Relaxed structures: Fm-3m LaN(100) on P-31m CaSb2O6(10-12)

4 cells of LaN(100) on 1 of CaSb2O6(10-12), with [001] along [1-210]; the film is strained by −0.7% and −1.9% in the plane and +1.1% along its normal. The learned potential PET-MAD placed the film on the substrate, for up to three pairs of terminations. DFT then relaxed up to 6 Å on each side of the interface, with the rest of the substrate held and the rest of the film rigid, and the same atoms of each slab alone.

The interface (9 Ca, 36 La, 36 N, 54 O and 18 Sb atoms), relaxed in r2SCAN+rVV10:
153
Lattice="5.2529 0 0 0 10.3765 0 0 0 56" pbc="T T F"
O 0.465 4.649 6.743
O 4.795 1.276 6.911
Sb 0.31 2.856 7.514
O 3.603 6.506 7.52
Ca 5.187 9.666 7.934
O 1.991 2.406 8.121
O 0.934 7.487 8.07
Sb 5.198 5.731 8.357
O 4.58 3.854 8.894
O 3.241 9.002 8.931
Sb 2.6 7.085 9.11
O 1.619 5.382 9.408
O 0.94 0.024 9.835
Ca 2.639 3.29 10.034
O 4.266 6.444 10.019
O 3.605 1.064 10.398
Sb 2.615 9.729 10.691
O 1.91 7.878 10.834
O 0.698 2.525 11.23
Sb 5.244 0.677 11.458
O 4.281 9.319 11.711
O 3.606 4.025 12.032
Ca 5.237 7.164 12.107
O 1.66 0.017 12.327
O 0.966 5.055 12.601
Sb 0 3.338 12.904
O 4.559 1.484 13.132
O 3.32 6.522 13.406
Sb 2.626 4.668 13.633
O 1.66 2.952 13.936
O 0.966 7.99 14.21
Ca 2.626 0.809 14.362
O 4.287 4.005 14.514
O 3.593 9.044 14.788
Sb 2.626 7.327 15.091
O 1.933 5.473 15.319
O 0.694 0.135 15.593
Sb 0 8.657 15.821
O 4.287 6.94 16.124
O 3.593 1.602 16.398
Ca 0 4.798 16.55
O 1.66 7.994 16.702
O 0.966 2.656 16.976
Sb 0 0.939 17.279
O 4.559 9.462 17.506
O 3.32 4.123 17.78
Sb 2.626 2.269 18.008
O 1.66 0.552 18.311
O 0.966 5.591 18.585
Ca 2.626 8.787 18.737
O 4.287 1.606 18.889
O 3.593 6.645 19.163
Sb 2.626 4.928 19.466
O 1.933 3.074 19.694
O 0.694 8.112 19.968
Sb 0 6.258 20.195
O 4.287 4.541 20.499
O 3.58 9.603 20.741
Ca 5.233 2.428 20.897
O 1.663 5.613 21.078
O 0.926 0.282 21.349
Sb 5.236 8.918 21.622
O 4.542 7.081 21.872
O 3.299 1.746 22.148
Sb 2.605 10.274 22.334
O 1.631 8.576 22.684
O 0.936 3.212 22.925
O 4.237 9.559 23.219
Ca 2.686 6.505 23.295
O 3.563 4.272 23.497
Sb 2.594 2.572 23.833
O 1.978 0.675 24.063
O 0.719 5.79 24.335
Sb 5.228 3.917 24.52
O 4.23 2.167 24.87
Ca 0.015 0.085 25.013
O 1.554 3.104 25.429
O 3.38 6.947 25.501
O 0.565 8.508 25.815
Sb 5.205 6.695 25.951
O 4.607 4.65 26.178
N 0.338 6.487 27.925
La 0.407 3.648 28.115
La 2.897 6.285 28.096
La 3.006 1.239 28.19
N 0.295 1.19 28.345
La 0.386 9.122 28.26
N 3.02 9.277 28.436
N 2.695 3.954 28.506
N 3.001 6.439 30.662
N 2.986 1.259 30.778
La 0.324 6.393 30.839
La 2.981 9.006 30.82
La 0.346 1.247 30.87
N 0.296 3.834 30.892
La 2.966 3.826 30.855
N 0.359 8.921 30.851
N 0.335 1.232 33.527
La 2.962 1.232 33.527
La 0.335 3.826 33.527
N 2.962 3.826 33.527
N 0.335 6.42 33.527
La 2.962 6.42 33.527
La 0.335 9.014 33.527
N 2.962 9.014 33.527
La 0.335 1.232 36.202
N 2.962 1.232 36.202
N 0.335 3.826 36.202
La 2.962 3.826 36.202
La 0.335 6.42 36.202
N 2.962 6.42 36.202
N 0.335 9.014 36.202
La 2.962 9.014 36.202
N 0.335 1.232 38.878
La 2.962 1.232 38.878
La 0.335 3.826 38.878
N 2.962 3.826 38.878
N 0.335 6.42 38.878
La 2.962 6.42 38.878
La 0.335 9.014 38.878
N 2.962 9.014 38.878
La 0.335 1.232 41.553
N 2.962 1.232 41.553
N 0.335 3.826 41.553
La 2.962 3.826 41.553
La 0.335 6.42 41.553
N 2.962 6.42 41.553
N 0.335 9.014 41.553
La 2.962 9.014 41.553
N 0.335 1.232 44.228
La 2.962 1.232 44.228
La 0.335 3.826 44.228
N 2.962 3.826 44.228
N 0.335 6.42 44.228
La 2.962 6.42 44.228
La 0.335 9.014 44.228
N 2.962 9.014 44.228
La 0.337 1.231 46.839
La 2.963 3.825 46.839
La 0.337 6.419 46.839
La 2.963 9.013 46.839
N 2.96 1.236 46.923
N 0.334 3.83 46.923
N 2.96 6.424 46.923
N 0.334 9.018 46.923
N 0.339 1.228 49.294
N 2.966 3.822 49.294
N 0.339 6.417 49.294
N 2.966 9.011 49.294
La 2.963 1.232 49.397
La 0.336 3.826 49.397
La 2.963 6.42 49.397
La 0.336 9.014 49.397

The strained slab of Fm-3m LaN(100) alone (36 La and 36 N atoms), relaxed in r2SCAN+rVV10:
72
Lattice="5.2529 0 0 0 10.3765 0 0 0 34.56" pbc="T T F"
La 2.967 1.247 6.627
La 0.341 3.84 6.627
La 2.968 6.435 6.627
La 0.341 9.028 6.627
N 0.332 1.248 6.795
N 2.958 3.84 6.795
N 0.331 6.437 6.795
N 2.959 9.028 6.795
N 2.966 1.247 9.105
N 0.34 3.842 9.105
N 2.966 6.436 9.105
N 0.34 9.03 9.105
La 0.338 1.246 9.211
La 2.965 3.84 9.211
La 0.338 6.434 9.211
La 2.965 9.028 9.211
N 0.338 1.246 11.93
La 2.964 1.246 11.93
La 0.338 3.841 11.93
N 2.964 3.841 11.93
N 0.338 6.435 11.93
La 2.964 6.435 11.93
La 0.338 9.029 11.93
N 2.964 9.029 11.93
La 0.338 1.246 14.605
N 2.964 1.246 14.605
N 0.338 3.841 14.605
La 2.964 3.841 14.605
La 0.338 6.435 14.605
N 2.964 6.435 14.605
N 0.338 9.029 14.605
La 2.964 9.029 14.605
N 0.338 1.246 17.28
La 2.964 1.246 17.28
La 0.338 3.841 17.28
N 2.964 3.841 17.28
N 0.338 6.435 17.28
La 2.964 6.435 17.28
La 0.338 9.029 17.28
N 2.964 9.029 17.28
La 0.338 1.246 19.956
N 2.964 1.246 19.956
N 0.338 3.841 19.956
La 2.964 3.841 19.956
La 0.338 6.435 19.956
N 2.964 6.435 19.956
N 0.338 9.029 19.956
La 2.964 9.029 19.956
N 0.338 1.246 22.631
La 2.964 1.246 22.631
La 0.338 3.841 22.631
N 2.964 3.841 22.631
N 0.338 6.435 22.631
La 2.964 6.435 22.631
La 0.338 9.029 22.631
N 2.964 9.029 22.631
La 0.34 1.245 25.242
La 2.966 3.839 25.242
La 0.34 6.434 25.242
La 2.966 9.028 25.242
N 2.963 1.25 25.326
N 0.337 3.845 25.326
N 2.963 6.439 25.326
N 0.337 9.033 25.326
N 0.342 1.243 27.697
N 2.969 3.837 27.697
N 0.342 6.431 27.697
N 2.969 9.025 27.697
La 2.966 1.246 27.8
La 0.339 3.84 27.8
La 2.966 6.434 27.8
La 0.339 9.029 27.8
